Relaxed point defects in BiLaPr2O4I4 (P4mm)

Each is one defect in a periodic cell, named by the atoms that it adds and removes. Nearby atoms may have rearranged, and its site needn't be the most stable one. Unless it was free, the lattice is the bulk crystal's, which may come from another functional.

Pr in place of one I atom (Bi4I15La4O16Pr9, charge +1, atomic moments summing to 0.5 μB), loosely relaxed in r2SCAN+rVV10:
48
Lattice="-11.5667 0 0 0 -11.5667 0 -5.7834 -5.7834 9.1881" pbc="T T T"
O -10.141 -7.188 0.029
O -10.141 -4.39 0.038
O -7.191 -4.379 0.001
O -7.227 -1.44 0.001
O -10.083 -10.121 0.076
O -4.401 -10.129 0.056
O -4.398 -7.24 0.111
O -1.405 -7.206 0.142
O -1.408 -4.373 0.14
O -4.403 -4.336 0.107
O -10.083 -1.457 0.071
O -4.404 -1.436 0.055
Bi -5.786 -11.565 1.096
Bi -5.795 -5.787 1.145
La -8.667 -8.629 1.202
Bi -11.553 -5.787 1.19
La -8.672 -2.939 1.216
La -2.874 -8.737 1.339
La -2.88 -2.836 1.337
Bi -10.874 -11.582 1.686
I -8.597 -5.779 3.118
I -2.974 -11.557 3.157
I -11.459 -8.738 3.179
I -2.973 -5.785 3.172
I -11.5 -2.896 3.156
I -6.17 -9.067 3.313
I -6.169 -2.514 3.304
Pr -8.316 -11.513 4.361
I -11.439 -11.557 6.055
I -11.517 -5.785 6.138
I -14.473 -14.423 6.186
I -8.723 -14.327 6.161
I -8.708 -8.779 6.177
I -14.473 -8.698 6.181
I -5.84 -5.785 6.178
I -5.759 -11.56 6.294
Pr -11.557 -14.477 8.001
Pr -14.462 -11.568 7.999
Pr -11.567 -8.66 8.011
Pr -14.464 -5.787 8
Pr -5.823 -14.523 8.104
Pr -5.823 -8.621 8.111
Pr -8.618 -5.786 8.106
Pr -8.676 -11.574 8.182
O -7.398 -15.751 9.141
O -7.4 -7.39 9.142
O -13.007 -15.91 9.179
O -12.964 -12.973 9.18

Pr in place of one I atom (Bi4I15La4O16Pr9, charge -1, atomic moments summing to 0.5 μB), relaxed in r2SCAN+rVV10:
48
Lattice="-11.5667 0 0 0 -11.5667 0 -5.7834 -5.7834 9.1881" pbc="T T T"
O -7.19 -7.174 0.001
O -4.263 -1.59 0.009
O -1.529 -1.592 0.008
O -10.111 -10.121 0.066
O -7.251 -10.122 0.072
O -4.385 -7.215 0.115
O -1.407 -7.219 0.118
O -10.138 -4.38 0.071
O -7.218 -4.379 0.069
O -4.392 -4.405 0.102
O -1.399 -4.405 0.102
O -10.083 -1.473 0.119
O -7.276 -1.472 0.123
La -8.684 -8.624 1.184
Bi -11.571 -5.788 1.17
Bi -5.785 -5.787 1.171
La -2.894 -8.79 1.311
La -8.679 -2.934 1.337
La -2.898 -2.821 1.332
Bi -11.001 -11.601 1.659
Bi -6.355 -11.596 1.667
I -2.884 -11.543 3.246
I -2.877 -5.86 3.179
I -8.665 -5.788 3.16
I -11.552 -2.938 3.186
I -5.83 -2.932 3.188
I -11.318 -8.826 3.302
I -6.074 -8.831 3.313
Pr -8.684 -10.977 4.135
I -8.686 -14.3 6.063
I -11.473 -11.554 6.146
I -5.877 -11.553 6.149
I -14.464 -14.439 6.217
I -14.462 -8.681 6.232
I -11.552 -5.804 6.199
I -5.804 -5.799 6.195
I -8.671 -8.647 6.272
Pr -14.462 -11.546 8.027
Pr -11.519 -14.529 8.076
Pr -5.842 -14.527 8.068
Pr -11.549 -8.616 8.137
Pr -5.81 -8.618 8.133
Pr -14.46 -5.794 8.083
Pr -8.676 -11.603 8.16
Pr -8.678 -5.793 8.202
O -10.043 -15.771 9.168
O -7.315 -15.772 9.165
O -15.954 -12.956 9.181

Pr in place of one I atom (Bi4I15La4O16Pr9, charge -3, atomic moments summing to 0.6 μB), loosely relaxed in r2SCAN+rVV10:
48
Lattice="-11.5667 0 0 0 -11.5667 0 -5.7834 -5.7834 9.1881" pbc="T T T"
O -4.394 -10.028 0.005
O -4.397 -1.54 0.005
O -10.212 -7.18 0.13
O -7.23 -7.22 0.134
O -4.442 -7.192 0.116
O -1.498 -7.179 0.109
O -10.212 -4.388 0.136
O -4.447 -4.375 0.113
O -1.497 -4.385 0.112
O -7.232 -4.348 0.132
Bi -6.049 -11.572 1.134
Bi -11.634 -5.784 1.248
Bi -5.839 -5.782 1.212
La -8.823 -8.749 1.301
La -2.912 -8.738 1.308
La -8.823 -2.819 1.305
La -2.916 -2.826 1.311
Bi -9.935 -11.567 2.691
I -2.982 -11.568 3.091
I -11.711 -8.454 3.199
I -8.673 -5.778 3.168
I -3.113 -5.758 3.192
I -11.694 -3.135 3.211
I -5.936 -8.798 3.265
I -5.952 -2.803 3.258
Pr -7.423 -11.579 4.13
I -14.484 -14.375 6.143
I -8.695 -14.187 6.059
I -8.685 -8.928 6.052
I -14.472 -8.749 6.141
I -5.92 -5.783 6.149
I -11.68 -11.569 6.228
I -11.526 -5.781 6.201
I -5.551 -11.544 6.511
Pr -11.615 -8.69 8.045
Pr -14.6 -5.783 8.05
Pr -5.859 -14.505 8.103
Pr -11.613 -14.449 8.051
Pr -5.859 -8.624 8.114
Pr -8.705 -5.784 8.149
Pr -14.464 -11.568 8.19
Pr -8.744 -11.564 8.16
O -15.816 -15.724 9.008
O -15.81 -7.41 9.009
O -7.432 -15.746 9.109
O -7.434 -7.386 9.113
O -13.049 -15.88 9.175
O -13.049 -7.259 9.17

Bi in place of one O atom (Bi5I16La4O15Pr8, charge +1), loosely relaxed in r2SCAN+rVV10:
48
Lattice="-11.5667 0 0 0 -11.5667 0 -5.7834 -5.7834 9.1881" pbc="T T T"
O -4.431 -10.147 0.037
O -7.189 -7.14 0.034
O -4.335 -4.327 0.014
O -10.106 -4.379 0.105
O -1.407 -4.357 0.067
O -7.18 -4.33 0.056
O -7.207 -1.437 0.145
O -4.352 -1.438 0.137
O -7.341 -10.063 0.157
O -1.407 -1.461 0.236
O -10.107 -1.502 0.28
La -2.981 -8.6 1.131
Bi -11.583 -5.835 1.065
Bi -5.732 -5.749 1.143
Bi -5.763 -11.56 1.214
Bi -11.589 -9.639 1.299
La -2.922 -2.969 1.344
La -8.536 -8.423 1.407
La -8.584 -2.994 1.407
Bi -11.569 -12.418 1.906
I -5.732 -8.72 3.13
I -2.935 -5.905 3.091
I -2.883 -11.55 3.166
I -8.653 -11.546 3.183
I -8.34 -5.726 3.244
I -5.718 -2.864 3.209
I -11.576 -3.647 3.417
I -11.05 -8.276 3.902
I -8.81 -14.401 6.066
I -11.609 -11.547 6.109
I -5.741 -11.402 6.067
I -14.468 -14.506 6.246
I -14.47 -8.582 6.279
I -8.482 -8.588 6.341
I -5.675 -5.755 6.316
I -11.665 -5.762 6.423
Pr -5.911 -14.222 7.643
Pr -8.705 -11.491 7.911
Pr -11.63 -14.455 8.014
Pr -14.438 -11.518 7.983
Pr -11.56 -8.634 8.049
Pr -5.741 -8.659 8.131
Pr -8.649 -5.806 8.092
Pr -14.5 -5.814 8.268
O -7.376 -15.655 8.774
O -7.244 -12.885 9.019
O -15.873 -12.972 9.089
O -10.169 -12.947 9.108

Bi in place of one O atom (Bi5I16La4O15Pr8, charge +3), loosely relaxed in r2SCAN+rVV10:
48
Lattice="-11.5667 0 0 0 -11.5667 0 -5.7834 -5.7834 9.1881" pbc="T T T"
O -7.326 -10.132 0.042
O -4.368 -10.121 0.041
O -10.133 -7.323 0.039
O -1.388 -7.141 0.001
O -10.118 -4.368 0.043
O -7.139 -1.39 0.007
O -7.186 -7.186 0.121
O -4.33 -7.168 0.06
O -7.166 -4.33 0.068
O -4.286 -4.289 0.101
O -1.355 -4.276 0.052
O -4.27 -1.358 0.055
Bi -11.329 -11.336 0.517
Bi -5.768 -11.543 1.115
Bi -11.544 -5.767 1.114
Bi -5.709 -5.71 1.221
La -2.893 -8.61 1.256
La -8.608 -2.896 1.256
La -2.819 -2.821 1.258
La -8.538 -8.534 1.387
I -5.747 -8.675 3.14
I -8.626 -5.739 3.144
I -2.825 -5.74 3.099
I -5.753 -2.856 3.102
I -8.596 -11.518 3.153
I -11.546 -8.651 3.154
I -3.06 -11.524 3.256
I -11.545 -3.078 3.262
Bi -11.664 -11.691 3.42
I -8.741 -14.361 6.147
I -5.774 -11.505 6.124
I -14.368 -8.726 6.15
I -11.512 -5.786 6.126
I -5.719 -5.717 6.103
I -14.451 -14.446 6.244
I -8.656 -8.654 6.191
I -11.543 -11.534 6.515
Pr -5.88 -14.292 7.817
Pr -14.283 -5.878 7.818
Pr -5.714 -8.675 7.937
Pr -8.672 -5.716 7.938
Pr -11.572 -14.447 8.086
Pr -14.447 -11.572 8.086
Pr -8.632 -11.49 8.06
Pr -11.486 -8.633 8.065
O -7.266 -15.756 9.082
O -15.751 -7.266 9.075
O -7.067 -7.071 9.107

Bi in place of one O atom (Bi5I16La4O15Pr8, charge +5), loosely relaxed in r2SCAN+rVV10:
48
Lattice="-11.5667 0 0 0 -11.5667 0 -5.7834 -5.7834 9.1881" pbc="T T T"
O -4.324 -10.145 0.033
O -4.333 -7.176 0.044
O -10.141 -4.328 0.032
O -7.175 -4.337 0.049
O -4.32 -4.322 0.046
O -1.364 -4.316 0.026
O -4.314 -1.367 0.027
O -7.359 -10.137 0.062
O -10.134 -7.365 0.059
O -7.174 -7.176 0.123
Bi -11.675 -11.673 0.7
Bi -5.76 -11.57 1.12
Bi -11.571 -5.755 1.119
La -2.883 -8.602 1.235
Bi -5.723 -5.717 1.227
La -8.609 -2.881 1.231
La -2.908 -2.904 1.279
La -8.493 -8.49 1.461
I -5.685 -8.659 3.143
I -8.619 -5.669 3.142
I -2.776 -5.744 3.103
I -5.765 -2.821 3.104
I -8.496 -11.492 3.238
I -2.831 -11.503 3.158
I -11.531 -8.536 3.234
I -11.544 -2.877 3.154
Bi -11.42 -11.457 3.764
I -8.74 -14.363 6.147
I -5.727 -11.505 6.065
I -8.682 -8.671 6.148
I -11.513 -5.743 6.07
I -14.434 -14.434 6.227
I -14.362 -8.742 6.152
I -5.668 -5.67 6.212
I -11.584 -11.586 6.576
Pr -5.86 -14.239 7.751
Pr -14.24 -5.861 7.757
Pr -5.738 -8.744 7.86
Pr -8.741 -5.739 7.862
Pr -8.624 -11.513 8.036
Pr -11.512 -8.627 8.037
Pr -11.579 -14.493 8.112
Pr -14.49 -11.585 8.11
O -7.104 -15.855 9.032
O -15.856 -7.11 9.022
O -7.236 -7.237 9.074
O -7.165 -12.955 9.181
O -12.951 -7.167 9.185

Bi in place of one O atom (Bi5I16La4O15Pr8, charge -1), loosely relaxed in r2SCAN+rVV10:
48
Lattice="-11.5667 0 0 0 -11.5667 0 -5.7834 -5.7834 9.1881" pbc="T T T"
O -7.201 -10.201 0.018
O -7.086 -7.211 0.01
O -4.285 -7.24 0.048
O -1.519 -4.347 0.039
O -9.988 -1.544 0.046
O -7.163 -1.481 0.019
O -1.587 -1.48 0.002
O -4.319 -10.191 0.073
O -10.029 -7.361 0.062
O -10.133 -4.413 0.055
Bi -11.291 -11.084 1.098
Bi -5.708 -5.762 1.113
Bi -5.722 -11.64 1.161
Bi -11.662 -5.656 1.191
La -2.808 -8.685 1.265
La -8.66 -2.928 1.28
La -2.907 -2.839 1.286
La -8.298 -8.635 1.353
Bi -11.126 -8.407 2.387
I -2.998 -11.6 3.12
I -8.661 -11.538 3.069
I -8.507 -5.752 3.129
I -2.824 -5.799 3.134
I -11.568 -2.983 3.085
I -5.788 -2.935 3.11
I -5.643 -8.682 3.164
I -12.212 -9.057 4.777
I -8.653 -14.499 6.131
I -8.636 -8.698 6.143
I -11.52 -11.976 6.214
I -5.785 -11.589 6.15
I -11.571 -5.707 6.17
I -5.759 -5.741 6.209
I -14.485 -14.556 6.254
I -14.92 -8.685 6.348
Pr -11.476 -14.544 8.025
Pr -5.802 -14.378 7.958
Pr -8.681 -11.574 7.961
Pr -11.569 -8.706 7.964
Pr -14.434 -5.907 8.034
Pr -8.644 -5.813 8.009
Pr -14.482 -11.632 8.065
Pr -5.838 -8.607 8.177
O -7.249 -15.834 9.082
O -7.198 -12.925 9.13
O -12.975 -10.182 9.173
O -10.148 -10.147 9.167
O -10.186 -7.235 9.184

Bi in place of one O atom (Bi5I16La4O15Pr8, charge +2, atomic moments summing to 0.7 μB), loosely relaxed in r2SCAN+rVV10:
48
Lattice="-11.5667 0 0 0 -11.5667 0 -5.7834 -5.7834 9.1881" pbc="T T T"
O -7.3 -10.151 0.049
O -10.145 -7.301 0.047
O -1.391 -7.137 0.011
O -1.365 -4.326 0.048
O -7.136 -1.398 0.016
O -4.324 -1.369 0.049
O -4.359 -10.131 0.06
O -7.2 -7.205 0.129
O -4.331 -7.178 0.07
O -10.125 -4.36 0.059
O -7.175 -4.336 0.077
O -4.307 -4.312 0.085
Bi -11.254 -11.259 0.42
Bi -5.759 -11.556 1.127
Bi -11.553 -5.758 1.126
Bi -5.725 -5.728 1.222
La -2.882 -8.615 1.265
La -8.613 -2.885 1.264
La -2.822 -2.824 1.251
La -8.587 -8.583 1.365
I -5.755 -8.668 3.126
I -8.629 -5.741 3.134
I -2.825 -5.73 3.114
I -5.754 -2.864 3.115
I -2.985 -11.521 3.219
I -11.536 -2.997 3.223
Bi -11.518 -11.537 3.317
I -8.465 -11.53 3.262
I -11.558 -8.508 3.259
I -8.739 -14.364 6.149
I -5.736 -11.491 6.13
I -11.5 -5.75 6.13
I -5.742 -5.742 6.063
I -14.369 -8.727 6.152
I -8.693 -8.685 6.163
I -14.453 -14.45 6.254
I -11.577 -11.577 6.487
Pr -5.883 -14.277 7.815
Pr -14.27 -5.88 7.821
Pr -5.751 -8.66 7.977
Pr -8.657 -5.753 7.977
Pr -11.567 -14.461 8.105
Pr -14.455 -11.571 8.105
Pr -8.647 -11.504 8.054
Pr -11.501 -8.653 8.057
O -7.287 -15.703 9.064
O -15.706 -7.282 9.064
O -7.253 -7.256 9.076

Bi in place of one O atom (Bi5I16La4O15Pr8, charge +4, atomic moments summing to 0.7 μB), relaxed in r2SCAN+rVV10:
48
Lattice="-11.5667 0 0 0 -11.5667 0 -5.7834 -5.7834 9.1881" pbc="T T T"
O -4.365 -10.128 0.047
O -10.14 -7.341 0.047
O -4.338 -7.165 0.038
O -1.391 -7.136 0.004
O -10.124 -4.367 0.046
O -7.162 -4.341 0.042
O -7.133 -1.395 0.007
O -7.344 -10.143 0.051
O -7.184 -7.186 0.113
O -4.295 -4.3 0.075
O -1.356 -4.284 0.057
O -4.28 -1.362 0.058
Bi -11.415 -11.414 0.49
Bi -5.768 -11.556 1.129
Bi -11.554 -5.764 1.129
La -2.899 -8.596 1.249
Bi -5.716 -5.714 1.218
La -8.6 -2.898 1.246
La -2.847 -2.849 1.28
La -8.523 -8.52 1.415
I -5.73 -8.659 3.147
I -2.815 -5.74 3.105
I -5.757 -2.856 3.103
I -8.579 -11.515 3.178
I -11.545 -8.62 3.174
I -8.608 -5.711 3.151
I -3.006 -11.519 3.252
I -11.548 -3.028 3.267
Bi -11.613 -11.632 3.512
I -8.745 -14.363 6.143
I -5.766 -11.493 6.096
I -14.362 -8.741 6.142
I -11.502 -5.778 6.101
I -14.454 -14.449 6.243
I -8.652 -8.646 6.185
I -5.695 -5.693 6.176
I -11.556 -11.559 6.478
Pr -5.888 -14.242 7.788
Pr -14.24 -5.888 7.79
Pr -5.714 -8.71 7.927
Pr -8.708 -5.716 7.929
Pr -11.579 -14.468 8.09
Pr -14.463 -11.583 8.089
Pr -8.628 -11.489 8.05
Pr -11.485 -8.633 8.052
O -15.76 -7.242 9.046
O -7.241 -15.764 9.058
O -7.096 -7.101 9.143

Bi in place of one I atom (Bi5I15La4O16Pr8, charge +2), relaxed in r2SCAN+rVV10:
48
Lattice="-11.5667 0 0 0 -11.5667 0 -5.7834 -5.7834 9.1881" pbc="T T T"
O -7.208 -7.206 0.048
O -4.37 -7.205 0.049
O -7.207 -4.368 0.046
O -7.214 -10.159 0.146
O -10.11 -10.107 0.105
O -1.469 -10.106 0.121
O -10.164 -7.21 0.146
O -10.162 -4.359 0.144
O -4.369 -4.366 0.052
O -10.115 -1.461 0.093
O -1.466 -1.463 0.112
O -7.214 -1.411 0.144
O -4.363 -1.411 0.149
O -4.364 -10.16 0.151
O -1.413 -7.209 0.153
O -1.416 -4.358 0.15
Bi -11.568 -11.57 1.112
Bi -5.797 -11.568 1.237
Bi -11.57 -5.781 1.237
Bi -5.791 -5.784 1.201
La -8.658 -8.651 1.358
La -2.924 -8.651 1.364
La -8.659 -2.916 1.351
La -2.924 -2.916 1.362
I -5.802 -8.68 3.18
I -8.648 -5.772 3.175
I -2.895 -5.775 3.18
I -5.805 -2.932 3.177
I -8.628 -11.558 3.351
I -2.955 -11.558 3.376
I -11.585 -8.627 3.36
I -11.583 -2.952 3.364
Bi -11.595 -11.564 4.374
I -5.796 -11.563 6.248
I -11.574 -5.779 6.248
I -5.794 -5.784 6.243
I -14.424 -14.406 6.264
I -8.728 -14.412 6.262
I -14.41 -8.729 6.278
I -8.74 -8.719 6.261
Pr -11.572 -14.512 8.116
Pr -5.793 -14.45 8.092
Pr -14.513 -11.569 8.111
Pr -8.628 -11.567 8.12
Pr -5.794 -8.685 8.086
Pr -11.57 -8.627 8.115
Pr -14.456 -5.782 8.083
Pr -8.69 -5.783 8.094

Bi in place of one I atom (Bi5I15La4O16Pr8, charge +4), relaxed in r2SCAN+rVV10:
48
Lattice="-11.5667 0 0 0 -11.5667 0 -5.7834 -5.7834 9.1881" pbc="T T T"
O -10.129 -10.125 0.061
O -1.444 -10.123 0.058
O -7.201 -7.2 0.085
O -4.37 -7.197 0.089
O -7.196 -4.372 0.075
O -4.369 -4.367 0.085
O -10.131 -1.435 0.056
O -1.442 -1.437 0.059
O -7.228 -10.173 0.167
O -4.337 -10.172 0.168
O -10.172 -7.229 0.162
O -1.395 -7.228 0.168
O -10.169 -4.341 0.162
O -1.394 -4.338 0.168
O -7.226 -1.397 0.161
O -4.339 -1.395 0.16
Bi -11.571 -11.564 0.985
Bi -5.782 -11.569 1.239
Bi -11.565 -5.784 1.239
Bi -5.788 -5.78 1.241
La -8.649 -2.918 1.346
La -8.653 -8.649 1.357
La -2.919 -8.647 1.36
La -2.919 -2.914 1.354
I -5.797 -8.744 3.209
I -8.706 -5.77 3.203
I -2.823 -5.764 3.213
I -5.793 -2.864 3.203
I -8.745 -11.573 3.386
I -2.778 -11.552 3.399
I -11.583 -8.787 3.401
I -11.561 -2.814 3.386
Bi -11.546 -11.588 4.503
I -5.788 -11.568 6.238
I -11.57 -5.782 6.237
I -5.79 -5.778 6.194
I -14.332 -14.329 6.254
I -8.817 -14.316 6.261
I -14.344 -8.785 6.266
I -8.804 -8.802 6.261
Pr -5.783 -14.434 8.043
Pr -5.783 -8.701 8.042
Pr -14.433 -5.783 8.043
Pr -8.7 -5.783 8.042
Pr -11.569 -14.532 8.177
Pr -14.531 -11.568 8.164
Pr -8.602 -11.564 8.178
Pr -11.567 -8.604 8.165

Bi in place of one I atom (Bi5I15La4O16Pr8, charge -2), relaxed in r2SCAN+rVV10:
48
Lattice="-11.5667 0 0 0 -11.5667 0 -5.7834 -5.7834 9.1881" pbc="T T T"
O -10.118 -10.124 0.081
O -7.254 -10.122 0.07
O -4.331 -10.034 0.065
O -1.498 -10.022 0.061
O -10.165 -7.207 0.093
O -7.211 -7.208 0.09
O -4.372 -7.179 0.063
O -1.439 -7.178 0.068
O -10.161 -4.365 0.101
O -7.212 -4.365 0.095
O -4.371 -4.396 0.07
O -1.439 -4.398 0.072
O -1.495 -1.551 0.065
O -10.114 -1.454 0.087
O -7.254 -1.453 0.077
O -4.333 -1.539 0.068
Bi -11.604 -5.788 1.187
Bi -5.772 -5.788 1.183
La -2.907 -8.717 1.31
La -2.907 -2.855 1.314
La -8.685 -8.666 1.357
La -8.685 -2.904 1.365
Bi -11.127 -11.572 1.516
Bi -6.194 -11.572 1.462
I -2.896 -11.565 3.18
I -11.609 -8.655 3.181
I -5.795 -8.653 3.178
I -8.672 -5.782 3.184
I -2.889 -5.777 3.172
I -11.6 -2.96 3.181
I -5.792 -2.957 3.177
Bi -8.657 -11.544 3.324
I -8.693 -14.459 6.223
I -11.611 -11.571 6.198
I -5.779 -11.571 6.209
I -8.694 -8.669 6.233
I -11.588 -5.788 6.22
I -5.797 -5.79 6.226
I -14.478 -14.459 6.263
I -14.476 -8.67 6.266
Pr -8.686 -11.571 8.047
Pr -11.537 -14.493 8.098
Pr -5.84 -14.498 8.111
Pr -14.471 -11.569 8.107
Pr -11.536 -8.653 8.103
Pr -5.84 -8.647 8.116
Pr -14.471 -5.788 8.067
Pr -8.686 -5.786 8.238

Bi in place of one I atom (Bi5I15La4O16Pr8, charge -4, atomic moments summing to 1.4 μB), loosely relaxed in r2SCAN+rVV10:
48
Lattice="-11.5667 0 0 0 -11.5667 0 -5.7834 -5.7834 9.1881" pbc="T T T"
O -10.166 -7.175 0.047
O -7.202 -7.173 0.039
O -4.369 -7.158 0.021
O -1.442 -7.161 0.031
O -10.161 -4.365 0.122
O -7.216 -4.357 0.115
O -4.37 -4.382 0.087
O -1.443 -4.383 0.094
O -4.292 -1.556 0.085
O -1.52 -1.556 0.113
O -10.092 -1.476 0.174
O -7.261 -1.457 0.16
La -8.673 -8.751 1.227
Bi -11.594 -5.8 1.179
Bi -5.781 -5.802 1.171
La -2.914 -8.708 1.251
La -8.681 -2.888 1.41
La -2.915 -2.85 1.362
Bi -6.224 -11.597 1.73
Bi -11.103 -11.58 1.802
I -2.916 -11.537 3.181
I -11.619 -8.665 3.183
I -5.774 -8.624 3.183
I -8.682 -5.87 3.154
I -2.877 -5.857 3.172
I -11.618 -3.183 3.249
I -5.78 -3.204 3.271
Bi -8.687 -11.612 3.455
I -14.489 -14.374 6.108
I -8.699 -14.469 6.172
I -11.592 -11.514 6.197
I -5.789 -11.506 6.208
I -11.573 -5.851 6.216
I -14.473 -8.673 6.269
I -8.696 -8.659 6.257
I -5.806 -5.851 6.251
Pr -11.55 -14.483 8.015
Pr -5.824 -14.489 8.043
Pr -8.684 -11.542 8.049
Pr -14.472 -11.552 8.1
Pr -14.478 -5.777 8.097
Pr -11.556 -8.608 8.167
Pr -5.818 -8.6 8.194
Pr -8.681 -5.785 8.239
O -15.812 -15.749 9.013
O -13.132 -15.741 8.975
O -10.072 -15.758 9.154
O -7.306 -15.762 9.181

Bi in place of one I atom (Bi5I15La4O16Pr8, charge +3, atomic moments summing to 0.6 μB), relaxed in r2SCAN+rVV10:
48
Lattice="-11.5667 0 0 0 -11.5667 0 -5.7834 -5.7834 9.1881" pbc="T T T"
O -10.125 -10.124 0.087
O -1.444 -10.122 0.089
O -7.202 -7.203 0.068
O -4.365 -7.202 0.069
O -7.2 -4.368 0.062
O -4.364 -4.365 0.068
O -10.128 -1.439 0.08
O -1.442 -1.441 0.086
O -7.22 -10.166 0.162
O -4.347 -10.167 0.164
O -10.166 -7.22 0.161
O -1.399 -7.219 0.164
O -10.164 -4.348 0.158
O -1.401 -4.346 0.162
O -7.219 -1.403 0.158
O -4.347 -1.401 0.16
Bi -11.567 -11.566 1.039
Bi -5.786 -11.568 1.246
Bi -11.565 -5.78 1.247
Bi -5.786 -5.782 1.225
La -8.653 -8.651 1.365
La -2.916 -8.65 1.365
La -8.652 -2.915 1.357
La -2.916 -2.912 1.363
I -5.791 -8.707 3.192
I -8.664 -5.773 3.189
I -2.862 -5.774 3.192
I -5.795 -2.901 3.188
I -8.67 -11.56 3.378
I -2.868 -11.553 3.386
I -11.579 -8.699 3.386
I -11.573 -2.894 3.378
Bi -11.556 -11.575 4.417
I -5.788 -11.564 6.249
I -11.571 -5.78 6.248
I -5.786 -5.782 6.219
I -14.379 -14.369 6.269
I -8.765 -14.37 6.269
I -14.381 -8.754 6.278
I -8.762 -8.752 6.27
Pr -5.784 -14.44 8.066
Pr -14.524 -11.568 8.147
Pr -5.785 -8.694 8.064
Pr -11.566 -8.61 8.147
Pr -14.44 -5.782 8.064
Pr -8.694 -5.783 8.066
Pr -11.568 -14.525 8.153
Pr -8.609 -11.566 8.153

Bi in place of one I atom (Bi5I15La4O16Pr8, charge +1, atomic moments summing to 0.6 μB), loosely relaxed in r2SCAN+rVV10:
48
Lattice="-11.5667 0 0 0 -11.5667 0 -5.7834 -5.7834 9.1881" pbc="T T T"
O -10.151 -10.134 0.135
O -7.222 -10.141 0.111
O -4.357 -10.142 0.117
O -1.43 -10.131 0.138
O -10.158 -7.212 0.139
O -7.214 -7.21 0.055
O -4.365 -7.211 0.06
O -1.421 -7.213 0.142
O -10.159 -4.351 0.117
O -7.217 -4.368 0.063
O -4.365 -4.369 0.063
O -1.422 -4.354 0.118
O -10.155 -1.427 0.119
O -7.224 -1.444 0.095
O -4.36 -1.442 0.095
O -1.429 -1.431 0.124
Bi -11.572 -11.582 1.227
Bi -5.788 -11.586 1.234
Bi -11.574 -5.758 1.222
Bi -5.792 -5.786 1.189
La -8.669 -2.899 1.349
La -8.659 -8.669 1.354
La -2.92 -8.668 1.359
La -2.919 -2.903 1.35
I -8.557 -11.559 3.156
I -3.002 -11.57 3.15
I -5.8 -8.679 3.159
I -8.682 -5.788 3.171
I -2.863 -5.794 3.17
I -5.797 -2.935 3.164
I -11.593 -2.907 3.267
I -11.576 -8.791 3.489
Bi -11.593 -11.467 5.022
I -14.413 -14.392 6.247
I -8.733 -14.402 6.247
I -5.795 -11.571 6.223
I -11.58 -5.781 6.215
I -5.785 -5.752 6.233
I -14.484 -8.683 6.278
I -8.676 -8.682 6.259
Pr -11.57 -14.5 8.111
Pr -5.791 -14.453 8.106
Pr -14.482 -11.566 8.086
Pr -8.665 -11.567 8.086
Pr -11.574 -8.674 8.077
Pr -5.793 -8.67 8.085
Pr -14.464 -5.783 8.105
Pr -8.68 -5.783 8.106

Bi in place of one I atom (Bi5I15La4O16Pr8, charge -1, atomic moments summing to 0.6 μB), relaxed in r2SCAN+rVV10:
48
Lattice="-11.5667 0 0 0 -11.5667 0 -5.7834 -5.7834 9.1881" pbc="T T T"
O -10.123 -10.13 0.096
O -7.247 -10.132 0.085
O -4.345 -10.055 0.095
O -1.49 -10.036 0.087
O -10.16 -7.206 0.079
O -7.217 -7.208 0.075
O -4.376 -7.188 0.079
O -1.436 -7.184 0.085
O -10.157 -4.367 0.082
O -7.214 -4.37 0.076
O -4.374 -4.385 0.085
O -1.436 -4.387 0.087
O -4.349 -1.515 0.093
O -1.486 -1.532 0.089
O -10.12 -1.444 0.098
O -7.244 -1.449 0.081
Bi -11.6 -5.787 1.184
Bi -5.777 -5.786 1.183
La -2.909 -8.712 1.332
La -8.684 -8.634 1.301
La -8.68 -2.938 1.304
La -2.906 -2.856 1.334
Bi -6.084 -11.579 1.396
Bi -11.217 -11.569 1.463
I -2.904 -11.563 3.194
I -11.556 -8.702 3.182
I -5.85 -8.703 3.186
I -8.673 -5.781 3.169
I -2.886 -5.776 3.182
I -11.548 -2.906 3.183
I -5.845 -2.917 3.181
Bi -8.644 -11.554 3.398
I -8.697 -14.451 6.229
I -11.608 -11.571 6.207
I -5.786 -11.573 6.214
I -8.696 -8.678 6.24
I -11.575 -5.785 6.221
I -5.814 -5.79 6.227
I -14.481 -14.472 6.259
I -14.478 -8.66 6.258
Pr -11.539 -14.493 8.093
Pr -5.842 -14.496 8.106
Pr -14.473 -11.571 8.064
Pr -8.687 -11.57 8.066
Pr -11.535 -8.655 8.089
Pr -5.841 -8.645 8.108
Pr -14.469 -5.789 8.064
Pr -8.683 -5.783 8.232
